Relaxed structures: Pb(111) on C-ended W2C(110) (ζ-Fe2N structure)

The metal film is strained to fit the substrate, and the learned potential PET-MAD placed it. DFT then relaxed the substrate's upper half and the film's two nearest planes, with the rest of the film rigid.

The strained film alone (44 Pb atoms), relaxed in r2SCAN+rVV10:
44
Lattice="7.6788 -5.1952 0 7.6788 10.3903 0 0 0 32.2863" pbc="T T F"
Pb 5.912 -3.711 18.107
Pb 3.791 -0.847 18.122
Pb 7.293 -0.394 18.142
Pb 10.79 0.023 18.112
Pb 1.669 1.945 18.12
Pb 5.17 2.419 18.09
Pb 8.634 2.907 18.111
Pb 12.165 3.398 18.14
Pb 6.603 5.758 18.117
Pb 10.087 6.208 18.106
Pb 7.975 8.969 18.136
Pb 7.752 -4.536 20.82
Pb 5.671 -1.694 20.813
Pb 9.179 -1.208 20.802
Pb 3.554 1.155 20.825
Pb 7.052 1.621 20.829
Pb 10.548 2.072 20.821
Pb 4.963 4.453 20.789
Pb 8.463 4.919 20.808
Pb 11.953 5.421 20.813
Pb 6.358 7.757 20.845
Pb 9.88 8.222 20.83
Pb 7.521 -2.529 23.729
Pb 1.936 -0.168 23.729
Pb 5.427 0.305 23.729
Pb 8.917 0.777 23.729
Pb 12.407 1.249 23.729
Pb 3.332 3.138 23.729
Pb 6.823 3.611 23.729
Pb 10.313 4.083 23.729
Pb 13.803 4.555 23.729
Pb 8.219 6.917 23.729
Pb 11.709 7.389 23.729
Pb 5.892 -3.789 26.589
Pb 3.798 -0.955 26.589
Pb 7.288 -0.483 26.589
Pb 10.778 -0.01 26.589
Pb 1.704 1.879 26.589
Pb 5.194 2.351 26.589
Pb 8.684 2.823 26.589
Pb 12.175 3.296 26.589
Pb 6.59 5.657 26.589
Pb 10.08 6.129 26.589
Pb 7.986 8.963 26.589

The substrate's slab alone (36 C and 72 W atoms), relaxed in r2SCAN+rVV10:
108
Lattice="7.6788 -5.1952 0 7.6788 10.3903 0 0 0 32.2863" pbc="T T F"
C 7.039 -3.735 5.5
C 3.2 1.137 5.501
C 10.879 1.137 5.501
C 7.039 1.46 5.5
C 10.879 6.332 5.501
C 7.039 6.655 5.5
W 9.094 -3.071 5.757
W 5.256 0.473 5.756
W 9.094 2.124 5.757
W 5.256 5.668 5.756
W 12.934 5.668 5.756
W 9.094 7.319 5.757
W 6.268 -2.126 6.526
W 2.428 -0.471 6.526
W 10.107 -0.471 6.526
W 6.268 3.07 6.526
W 10.107 4.724 6.526
W 6.268 8.265 6.526
W 7.689 -4.768 7.279
W 7.689 0.428 7.279
W 3.85 2.17 7.279
W 11.529 2.17 7.279
W 7.689 5.623 7.279
W 11.529 7.365 7.279
W 8.781 -2.272 8.242
W 4.942 -0.327 8.243
W 8.781 2.923 8.242
W 4.942 4.869 8.243
W 12.62 4.869 8.243
W 8.781 8.118 8.242
C 3.019 -1.313 8.284
C 6.859 -1.285 8.284
C 3.019 3.883 8.284
C 6.859 3.91 8.284
C 10.698 3.883 8.284
C 6.859 9.105 8.284
W 6.082 -3.032 9.182
W 2.243 0.434 9.183
W 9.921 0.434 9.183
W 6.082 2.163 9.182
W 9.921 5.629 9.183
W 6.082 7.358 9.182
W 3.537 -2.176 10.085
W 7.377 -0.422 10.085
W 3.537 3.019 10.085
W 11.216 3.019 10.085
W 7.377 4.774 10.085
W 7.377 9.969 10.085
C 6.631 -3.898 11.03
W 8.543 -3.04 11.024
W 4.703 0.443 11.025
C 2.792 1.301 11.031
C 6.631 1.297 11.03
C 10.47 1.301 11.031
W 8.543 2.155 11.024
W 4.703 5.638 11.025
W 12.382 5.638 11.025
C 6.631 6.492 11.03
C 10.47 6.496 11.031
W 8.543 7.35 11.024
W 5.872 -2.19 12.015
C 3.964 -1.269 11.958
C 7.805 -1.329 11.958
W 2.03 -0.405 12.017
W 9.709 -0.405 12.017
W 5.872 3.005 12.015
W 13.55 3.005 12.015
C 3.964 3.926 11.958
C 7.805 3.866 11.958
C 11.643 3.926 11.958
W 9.709 4.79 12.017
C 7.805 9.061 11.958
W 7.099 -4.775 12.894
W 7.099 0.42 12.894
W 3.263 2.179 12.895
W 10.941 2.179 12.895
W 7.099 5.616 12.894
W 10.941 7.374 12.895
W 8.217 -2.227 13.842
W 4.378 -0.371 13.842
W 8.217 2.968 13.842
W 4.378 4.824 13.842
W 12.057 4.824 13.842
W 8.217 8.163 13.842
W 5.568 -3.061 14.611
W 1.729 0.464 14.611
W 9.407 0.464 14.611
W 5.568 2.134 14.611
W 9.407 5.659 14.611
W 5.568 7.329 14.611
C 7.484 -3.904 14.903
C 3.646 1.307 14.904
C 7.484 1.291 14.903
C 11.325 1.307 14.904
C 7.484 6.486 14.903
C 11.325 6.502 14.904
W 3.032 -2.019 15.45
W 6.872 -0.579 15.449
W 3.032 3.176 15.45
W 10.71 3.176 15.45
W 6.872 4.617 15.449
W 14.551 4.617 15.449
C 4.973 -1.384 15.751
C 8.812 -1.213 15.752
C 4.973 3.811 15.751
C 12.652 3.811 15.751
C 8.812 3.982 15.752
C 8.812 9.177 15.752

The strained film alone (44 Pb atoms), relaxed in r2SCAN+rVV10:
44
Lattice="7.6788 -5.1952 0 7.6788 10.3903 0 0 0 32.2863" pbc="T T F"
Pb 8.709 -3.591 17.832
Pb 3.124 -1.229 17.832
Pb 6.614 -0.757 17.832
Pb 10.105 -0.285 17.832
Pb 4.52 2.077 17.832
Pb 8.011 2.549 17.832
Pb 11.501 3.021 17.832
Pb 5.916 5.383 17.832
Pb 9.407 5.855 17.832
Pb 12.897 6.327 17.832
Pb 7.313 8.689 17.832
Pb 5.011 -2.03 20.527
Pb 8.501 -1.557 20.527
Pb 2.917 0.804 20.527
Pb 6.407 1.276 20.527
Pb 9.898 1.749 20.527
Pb 4.313 4.11 20.527
Pb 7.803 4.582 20.527
Pb 11.294 5.055 20.527
Pb 14.784 5.527 20.527
Pb 5.709 7.416 20.527
Pb 9.2 7.888 20.527
Pb 6.877 -2.842 23.445
Pb 1.292 -0.48 23.445
Pb 4.783 -0.008 23.445
Pb 8.273 0.464 23.445
Pb 11.763 0.937 23.445
Pb 2.688 2.826 23.445
Pb 6.179 3.298 23.445
Pb 9.669 3.77 23.445
Pb 13.159 4.243 23.445
Pb 7.575 6.604 23.445
Pb 11.065 7.076 23.445
Pb 8.738 -3.629 26.305
Pb 3.154 -1.267 26.305
Pb 6.644 -0.795 26.305
Pb 10.134 -0.323 26.305
Pb 4.55 2.039 26.305
Pb 8.04 2.511 26.305
Pb 11.531 2.983 26.305
Pb 5.946 5.345 26.305
Pb 9.436 5.817 26.305
Pb 12.927 6.289 26.305
Pb 7.342 8.651 26.305
